Relaxed crystal structures

LiNiRuSi (F-43m), relaxed in r2SCAN:
{"group": "F-43m", "cell": {"a": 5.616}, "sites": [["Li", "4a", 0, 0, 0], ["Ni", "4c", 0.25, 0.25, 0.25], ["Ru", "4d", 0.75, 0.75, 0.75], ["Si", "4b", 0.5, 0.5, 0.5]]}

LiNi2Ru2CuSi2 (P-4m2), relaxed in r2SCAN:
{"group": "P-4m2", "cell": {"a": 4.008, "c": 5.668}, "sites": [["Li", "1a", 0, 0, 0], ["Cu", "1c", 0.5, 0.5, 0.5], ["Si", "1b", 0.5, 0.5, 0], ["Si", "1d", 0, 0, 0.5], ["Ni", "2g", 0, 0.5, 0.2458], ["Ru", "2g", 0, 0.5, 0.7492]]}

La3Mg3Ru2 (P4/mmm), relaxed in r2SCAN:
{"group": "P4/mmm", "cell": {"a": 3.476, "c": 16.572}, "sites": [["La", "1a", 0, 0, 0], ["Ru", "2h", 0.5, 0.5, 0.114], ["La", "2g", 0, 0, 0.218], ["Mg", "2h", 0.5, 0.5, 0.3861], ["Mg", "1b", 0, 0, 0.5]]}

CeNiRu2B2 (Cmmm), relaxed in r2SCAN:
{"group": "Cmmm", "cell": {"a": 5.568, "b": 8.891, "c": 3.022}, "sites": [["Ce", "2a", 0, 0, 0], ["Ni", "2c", 0.5, 0, 0.5], ["Ru", "4f", 0.25, 0.25, 0.5], ["B", "4i", 0, 0.3393, 0]]}

CeTa2Ru3 (P4/mmm), relaxed in r2SCAN:
{"group": "P4/mmm", "cell": {"a": 3.12, "c": 10.67}, "sites": [["Ce", "1a", 0, 0, 0], ["Ta", "2g", 0, 0, 0.3435], ["Ru", "1d", 0.5, 0.5, 0.5], ["Ru", "2h", 0.5, 0.5, 0.2108]]}

NiRuCuSi (F-43m), relaxed in r2SCAN:
{"group": "F-43m", "cell": {"a": 5.712}, "sites": [["Cu", "4a", 0, 0, 0], ["Ni", "4c", 0.25, 0.25, 0.25], ["Ru", "4d", 0.75, 0.75, 0.75], ["Si", "4b", 0.5, 0.5, 0.5]]}
